Relaxed structures: amorphous Fe57B27Co16

A learned potential made each cell by melting and quenching, and DFT then relaxed it at 0 K.

A cell of the glass, with its volume free (B26Co16Fe56), relaxed in r2SCAN:
98
Lattice="9.9114 0 0 0 9.9114 0 0 0 9.9114" pbc="T T T"
Fe 8.617 7.784 0.118
Fe 3.968 4.306 0.24
B 6.443 9.418 0.24
Fe 3.882 1.834 0.266
Fe 0.27 5.882 0.294
B 6.245 1.198 0.569
B 2.481 5.9 0.681
Fe 8.257 2.122 0.859
Co 1.757 3.95 0.928
Co 5.874 5.166 1.063
Co 9.713 9.742 1.111
Co 6.149 7.654 1.208
Fe 3.618 7.502 1.5
B 7.33 3.88 1.604
Fe 1.204 7.949 1.632
Fe 4.801 9.834 1.552
Fe 2.317 0.48 1.731
Co 0.553 2.031 1.901
Fe 9.4 4.262 1.884
Fe 7.833 6.083 1.967
Fe 7.249 0.192 2.126
Fe 5.656 2.554 2.171
Fe 3.148 2.757 2.328
B 9.789 6.46 2.418
B 9.138 0.824 2.743
Fe 1.713 5.511 2.669
B 5.693 6.334 2.714
Fe 4.094 4.898 2.913
B 1.149 3.525 3.042
B 2.635 8.63 3.101
Fe 8.149 2.633 3.185
Co 8.899 8.338 3.203
B 5.606 9.75 3.419
Fe 0.997 0.001 3.57
B 1.826 1.935 3.641
Fe 6.526 4.449 3.589
Fe 4.545 7.869 3.648
Fe 3.694 0.514 3.724
Fe 1.086 7.357 3.982
B 7.125 9.281 4.016
Fe 9.211 5.128 4.154
Fe 6.999 7.136 4.189
Fe 4.404 2.704 4.398
B 5.255 5.994 4.417
Fe 6.409 1.51 4.51
Fe 8.616 0.633 4.683
Co 2.24 3.825 4.696
Fe 0.057 2.667 4.928
Fe 3.036 6.202 4.866
B 7.791 3.511 5.029
Fe 2.932 8.72 5.35
B 8.039 8.671 5.347
Co 5.637 8.977 5.433
Co 2.006 1.231 5.549
Fe 0.27 9.128 5.613
Co 9.081 6.924 5.662
Fe 4.659 4.607 5.763
Fe 7.071 5.375 5.798
B 1.316 7.39 5.999
B 8.128 2.115 6.07
Fe 4.478 0.978 6.203
B 3.279 2.789 6.17
Fe 0.907 5.312 6.162
Fe 6.178 2.965 6.527
Fe 5.279 6.862 6.534
B 7.235 7.602 6.462
B 2.847 4.577 6.64
Fe 7.04 0.413 6.802
Fe 8.785 3.996 6.876
Fe 1.413 3.097 7.16
Fe 2.875 6.863 7.186
Fe 9.746 1.171 7.275
Co 8.715 8.753 7.45
Fe 1.653 9.185 7.507
B 4.082 5.283 7.725
Fe 4.224 8.832 7.655
Co 2.841 1.27 7.854
Co 8.054 6.29 7.913
Fe 0.393 7.086 7.858
Fe 4.11 3.25 7.975
Co 7.811 2.346 8.244
Fe 6.068 4.934 8.174
B 9.842 5.093 8.244
Fe 6.47 8.131 8.46
Fe 5.428 0.835 8.58
Fe 2.068 5.021 8.61
B 2.305 2.915 9.133
B 0.243 9.082 9.051
Fe 8.138 0.259 9.242
Fe 0.051 3.223 9.275
Fe 4.465 6.623 9.265
Fe 2.047 7.498 9.363
Co 1.082 1.105 9.469
Fe 6.096 3.054 9.646
Fe 3.072 9.513 9.626
Co 8.054 4.634 9.658
B 6.829 6.387 9.665
B 4.898 8.627 9.765

A cell of the glass, with its volume free (B28Co16Fe58), relaxed in r2SCAN:
102
Lattice="10.0217 0 0 0 10.0217 0 0 0 10.0217" pbc="T T T"
Fe 6.427 1.124 0.129
Fe 9.713 7.608 0.135
Co 4.189 9.945 0.347
B 6.006 8.851 0.682
B 9.739 2.731 1.014
Fe 7.909 3.675 1.08
Fe 2.679 4.457 1.128
B 9.672 9.494 1.256
B 5.738 7.085 1.352
Fe 2.838 1.663 1.475
Fe 0.117 4.926 1.459
B 4.118 6.222 1.541
Fe 7.708 6.064 1.627
Fe 2.007 6.714 1.554
Co 1.802 8.978 1.627
B 1.27 3.097 1.74
Co 0.606 1.133 2.006
Fe 8.251 1.159 1.955
Fe 6.159 2.477 2.028
Fe 7.705 8.473 1.982
Fe 4.725 4.237 2.251
Co 5.91 0.052 2.354
B 3.92 0.183 2.36
Fe 4.14 8.156 2.42
B 6.809 4.457 2.608
Fe 9.823 7.103 2.595
Co 9.798 3.142 3.167
B 7.768 3.019 3.338
Fe 4.33 2.007 3.428
Fe 5.927 6.366 3.373
Fe 9.738 9.315 3.415
Fe 3.339 5.688 3.514
Fe 2.321 0.086 3.586
Fe 2.234 3.222 3.551
B 7.681 9.84 3.569
Fe 8.519 5.14 3.65
B 8.086 7.325 3.789
Fe 1.746 7.773 3.949
B 0.894 1.545 4.096
Fe 1.03 5.323 4.073
Fe 6.626 1.432 4.272
B 4.149 3.862 4.285
Fe 8.937 1.316 4.425
Co 6.199 3.943 4.367
Co 6.372 8.488 4.401
Fe 4.572 9.998 4.507
Fe 3.89 7.649 4.82
Fe 2.593 1.526 5.429
B 9.518 4.955 5.423
B 2.573 6.208 5.448
Fe 9.725 7.114 5.397
Fe 8.35 9.024 5.531
Fe 8.121 3.329 5.648
Fe 7.405 6.176 5.55
B 2.894 9.428 5.636
Fe 0.743 9.928 5.637
Fe 0.543 3.05 5.717
Fe 4.869 5.272 5.721
B 5.542 7.175 5.715
Fe 5.015 2.53 5.901
Co 2.851 4.13 5.876
Fe 6.362 0.347 6.412
B 4.156 0.637 6.472
Co 1.914 7.858 6.509
B 6.622 8.247 6.557
B 6.667 4.487 6.743
Fe 1.147 5.45 6.706
Fe 8.704 1.031 6.833
Fe 4.508 8.612 6.944
Fe 8.8 5.15 7.35
B 9.328 2.895 7.515
Fe 3.539 6.352 7.541
Fe 2.985 2.373 7.582
Co 0.854 1.483 7.657
Fe 5.993 6.486 7.673
B 0.293 7.077 7.656
Fe 8.226 7.644 7.789
Co 0.023 9.094 7.797
Fe 2.592 9.9 7.763
B 0.936 3.657 7.869
Fe 5.016 3.902 7.933
Fe 7.201 2.751 8.067
B 7.254 0.704 8.298
Co 4.998 1.167 8.253
Fe 2.815 4.413 8.617
Fe 6.122 9.034 8.585
Fe 7.114 4.914 9.039
Fe 2.005 7.829 8.961
Fe 0.918 5.645 9.228
Co 9.393 3.839 9.268
B 2.89 1.15 9.376
Fe 9.014 1.49 9.417
Co 1.042 0.028 9.727
Fe 1.443 2.673 9.738
B 8.802 5.704 9.842
B 2.998 6.085 9.8
Co 7.03 7.194 9.805
Fe 4.403 7.646 9.771
Co 8.16 9.407 9.81
Fe 4.974 5.28 9.911
Fe 4.206 2.719 9.966
B 6.135 3.34 9.955

A cell of the glass, with its volume free (B26Co16Fe56), relaxed in r2SCAN:
98
Lattice="9.9069 0 0 0 9.9069 0 0 0 9.9069" pbc="T T T"
B 6.338 8.165 0.23
Fe 0.178 3.34 0.333
Fe 5.695 1.653 0.463
Fe 7.457 3.403 0.453
Fe 3.721 6.821 0.536
B 0.085 6.895 0.48
Fe 4.616 9.308 0.568
Fe 8.83 5.209 0.947
Co 9.82 9.047 0.871
B 3.975 3.016 0.959
Fe 4.878 4.879 1.278
Fe 1.623 5.395 1.385
Fe 7.955 7.399 1.385
Co 7.114 9.631 1.359
Fe 1.955 2.357 1.612
Co 2.606 0.046 1.667
B 7.34 1.808 1.673
Fe 1.788 7.78 1.747
B 3.992 1.493 1.77
B 6.916 5.153 1.794
Fe 9.424 1.574 1.966
Fe 5.71 7.382 2.067
B 3.801 8.254 2.146
Fe 5.554 2.865 2.58
Co 9.747 6.739 2.654
Fe 0.319 4.199 2.816
Fe 3.06 4.034 2.876
Fe 4.981 9.869 2.931
B 8.091 5.636 3.017
Co 3.699 6.323 2.999
Fe 7.935 3.47 3.108
B 6.829 8.783 3.194
Fe 8.937 9.156 3.167
Fe 1.121 0.308 3.492
Fe 7.316 1.028 3.499
B 1.098 2.444 3.575
Co 5.934 5.283 3.574
B 0.799 8.141 3.605
Co 3.108 1.552 3.865
Fe 2.83 8.515 3.935
B 9.263 1.528 4.106
Fe 1.628 6.237 4.058
Fe 7.819 7.355 4.443
B 6.414 3.499 4.531
Fe 5.33 7.502 4.549
B 9.796 3.26 4.637
Fe 5.368 1.685 4.67
B 6.343 9.469 4.747
Fe 9.365 5.35 4.775
Fe 4.395 3.901 4.883
Fe 1.919 3.861 5.3
B 2.361 0.119 5.398
Co 4.385 9.505 5.392
Fe 8.328 0.088 5.503
Fe 8.032 2.609 5.549
Fe 3.582 6.02 5.479
Fe 0.898 1.601 5.6
Fe 0.479 8.695 5.596
Fe 7.153 5.261 5.689
Co 3.526 1.737 6.389
Co 1.105 6.156 6.38
Fe 2.555 8.063 6.424
Co 6.199 0.756 6.519
Fe 5.915 3.228 6.611
B 4.535 7.587 6.597
Fe 6.605 8.234 6.638
Fe 9.725 3.938 6.752
Co 8.847 6.709 6.924
B 8.846 8.71 7.021
Fe 5.388 5.616 7.218
Fe 3.685 3.874 7.358
B 1.833 4.624 7.387
Co 1.866 0.223 7.454
Fe 9.54 0.935 7.452
B 7.751 0.012 7.606
Fe 4.203 9.61 7.71
B 7.14 6.512 7.85
Co 1.474 2.7 7.943
B 5.113 1.752 8.013
Fe 2.916 6.353 8.035
Co 7.309 2.125 8.132
Fe 7.85 4.504 8.184
Fe 0.537 7.975 8.303
B 9.261 2.653 8.549
Fe 5.155 7.56 8.611
Fe 6.192 0 8.844
Fe 0.532 5.372 8.807
Co 7.928 8.215 8.854
Fe 5.362 3.609 9.084
B 4.527 5.477 9.091
B 8.63 6.355 9.09
Fe 3.405 1.565 9.309
Fe 2.554 8.765 9.334
Fe 0.96 0.98 9.59
Fe 2.772 4.266 9.589
Fe 8.414 0.961 9.744
B 1.748 6.819 9.716
Fe 6.529 5.969 9.77

A cell of the glass, with its volume free (B28Co16Fe58), relaxed in r2SCAN:
102
Lattice="10.0256 0 0 0 10.0256 0 0 0 10.0256" pbc="T T T"
Fe 7.31 1.86 0.394
Fe 0.998 3.225 0.441
Fe 8.279 4.1 0.448
Fe 2.481 7.313 0.52
B 0.779 0.987 0.64
Co 3.362 9.997 0.579
Fe 6.226 5.914 0.681
Fe 10.006 7.593 0.826
Fe 7.298 8.233 0.785
Co 9.148 9.894 0.935
B 5.097 1.219 1.164
Fe 5.717 3.513 1.21
Fe 3.529 2.509 1.4
Fe 0.729 5.429 1.684
Co 9.358 2.189 1.843
Fe 3.071 4.834 1.77
Fe 8.418 6.294 1.829
Fe 1.445 9.201 1.877
Co 4.555 6.922 1.979
Fe 5.272 9.28 2.095
B 7.521 2.948 2.223
B 7.153 4.787 2.224
Fe 1.639 1.572 2.301
B 3.373 8.597 2.274
B 8.756 8.424 2.424
Fe 7.425 0.134 2.478
B 1.111 3.539 2.5
B 5.405 5.132 2.472
Co 5.533 1.826 2.991
B 4.538 3.664 2.994
Fe 9.083 4.289 3.112
Fe 2.294 7.026 3.071
Fe 9.938 0.282 3.245
Co 3.516 0.413 3.193
Fe 6.684 7.596 3.22
Fe 2.814 2.935 3.84
Fe 9.895 7.064 3.785
Fe 6.56 3.781 3.879
Fe 1.454 5.003 3.919
Fe 8.104 1.8 4.065
Fe 4.196 5.412 4.141
B 1.831 0.988 4.328
Fe 4.34 8.082 4.254
Fe 0.424 2.723 4.394
Co 1.835 8.992 4.458
Fe 8.511 8.99 4.509
Co 5.87 10 4.466
Fe 7.758 5.826 4.588
B 6.263 2.008 4.992
B 8.495 3.593 4.96
Fe 4.597 3.319 5.309
B 5.506 6.617 5.344
B 5.959 4.971 5.41
Co 0.169 0.538 5.58
B 0.255 8.533 5.614
Co 3.759 0.073 5.705
Fe 9.829 4.876 5.748
B 3.576 6.556 5.747
Fe 6.803 8.18 5.712
Co 1.421 6.876 5.767
B 3.021 8.167 5.878
Co 7.558 0.609 6.017
Fe 2.476 4.641 6.031
Fe 2.077 1.99 6.17
Fe 7.064 3.518 6.431
Fe 9.069 7.069 6.472
Fe 5.271 1.643 6.704
Fe 9.172 2.372 6.738
B 5.8 9.703 6.719
Fe 7.002 6.04 6.946
Co 4.728 5.301 6.993
Fe 4.856 7.799 7.004
Fe 1.931 9.387 7.149
B 0.995 5.578 7.313
B 3.44 1.301 7.424
Fe 9.194 9.509 7.42
B 0.689 1.111 7.572
Fe 3.66 3.407 7.741
Fe 1.134 3.407 7.828
Fe 2.797 6.962 7.838
Fe 7.005 1.238 8.12
Fe 9.166 4.697 8.178
Co 6.941 8.55 8.151
Fe 4.372 9.785 8.25
B 8.003 3.004 8.493
Fe 0.371 7.235 8.461
B 5.785 6.422 8.568
Fe 6.318 4.17 8.757
B 2.774 8.741 9.039
Fe 2.231 1.544 9.058
Fe 9.476 1.653 9.161
Fe 8.017 6.58 9.153
Fe 4.738 2.066 9.298
Fe 1.668 5.29 9.313
B 8.931 8.561 9.317
Co 0.917 9.474 9.352
B 7.951 9.985 9.372
Fe 4.137 5.29 9.529
B 2.869 3.542 9.647
Fe 4.772 7.87 9.717
B 9.668 5.664 10.008
Co 5.95 9.974 9.987
